Relaxed structures from a DFT study of the reaction CH2CHCH2* → CH2CHCH* + H* on Co/Si-terminated CoSi(100) precovered with 13.7 Si per nm²

They can include metastable forms and reference structures, such as a clean host or a free molecule. Learned potentials proposed many of the starting structures, and made any amorphous part.

A slab (Co48Si64), relaxed in rev-vdW-DF2 with the first 48 atoms held:
112
Lattice="12.4992 0 0 -3.1248 9.3744 0 0 0 27.5" pbc="T T F"
Co 0 2.219 6
Co 6.25 2.219 6
Co 3.125 5.344 6
Co 9.374 5.344 6
Co 0 8.469 6
Co 6.25 8.469 6
Si 0.983 0 6.055
Si 7.232 0 6.055
Si 4.107 3.125 6.055
Si 10.357 3.125 6.055
Si 0.983 6.25 6.055
Si 7.232 6.25 6.055
Si 4.687 0.58 6.874
Si 10.937 0.58 6.874
Co 2.468 1.562 6.929
Co 8.718 1.562 6.929
Si 1.562 3.704 6.874
Si 7.812 3.704 6.874
Co -0.657 4.687 6.929
Co 5.593 4.687 6.929
Si -1.562 6.829 6.874
Si 4.687 6.829 6.874
Co 2.468 7.812 6.929
Co 8.718 7.812 6.929
Co 4.687 2.468 8.21
Co 10.937 2.468 8.21
Co 1.562 5.593 8.21
Co 7.812 5.593 8.21
Co -1.562 8.718 8.21
Co 4.687 8.718 8.21
Si 0.58 1.562 8.264
Si 6.829 1.562 8.264
Si 3.704 4.687 8.264
Si 9.954 4.687 8.264
Si 0.58 7.812 8.264
Si 6.829 7.812 8.264
Co 5.344 0 9.138
Co 11.594 0 9.138
Si 3.125 0.983 9.084
Si 9.374 0.983 9.084
Co 2.219 3.125 9.138
Co 8.469 3.125 9.138
Si 0 4.107 9.084
Si 6.25 4.107 9.084
Co -0.906 6.25 9.138
Co 5.344 6.25 9.138
Si 3.125 7.232 9.084
Si 9.374 7.232 9.084
Co 0.013 2.222 10.409
Co 6.265 2.216 10.41
Co 3.124 5.334 10.433
Co 9.374 5.334 10.431
Co -0.006 8.461 10.428
Co 6.244 8.459 10.43
Si 0.984 0.015 10.509
Si 7.238 0.009 10.508
Si 4.118 3.121 10.468
Si 10.362 3.132 10.487
Si 0.979 6.243 10.485
Si 7.232 6.242 10.478
Si 4.695 0.581 11.266
Si 10.941 0.587 11.269
Si 1.559 3.69 11.299
Si 7.807 3.682 11.308
Co -0.652 4.702 11.347
Co 5.615 4.691 11.327
Si 4.682 6.841 11.298
Si -1.575 6.854 11.293
Co 2.49 7.804 11.307
Co 8.731 7.798 11.312
Co 2.451 1.577 11.362
Co 8.699 1.572 11.38
Co 4.719 2.463 12.586
Co 10.973 2.463 12.6
Co 1.533 5.511 12.648
Si 3.747 4.618 12.67
Co 7.801 5.502 12.659
Si 0.609 7.768 12.733
Si 6.836 7.762 12.74
Co 4.719 8.739 12.723
Co -1.535 8.768 12.718
Si 6.846 1.586 12.85
Si 9.991 4.643 12.76
Si 0.608 1.606 12.872
Co 2.223 9.279 13.446
Co 8.474 9.262 13.427
Si 3.236 0.92 13.459
Si 9.486 0.926 13.47
Co 5.281 6.249 13.536
Co -0.956 6.296 13.495
Si 9.337 7.132 13.458
Si 3.084 7.187 13.46
Si 6.179 4.022 13.582
Si -0.01 4.077 13.573
Co 2.29 3.104 13.683
Co 8.454 3.121 13.715
Si 2.777 5.238 14.828
Si 8.384 5.22 14.936
Si -0.845 7.907 15.14
Si 0.47 0.107 15.2
Si 5.436 7.807 15.227
Si 3.57 9.355 15.255
Si 7.378 9.266 15.511
Si 3.579 2.345 15.572
Si -1.831 5.737 15.622
Si 1.122 9.344 15.556
Si 9.654 2.159 15.653
Si 1.224 2.341 15.698
Si 7.332 2.274 15.657
Si -0.879 3.542 15.746
Si 6.091 5.533 15.68
Si 5.465 3.449 16.61
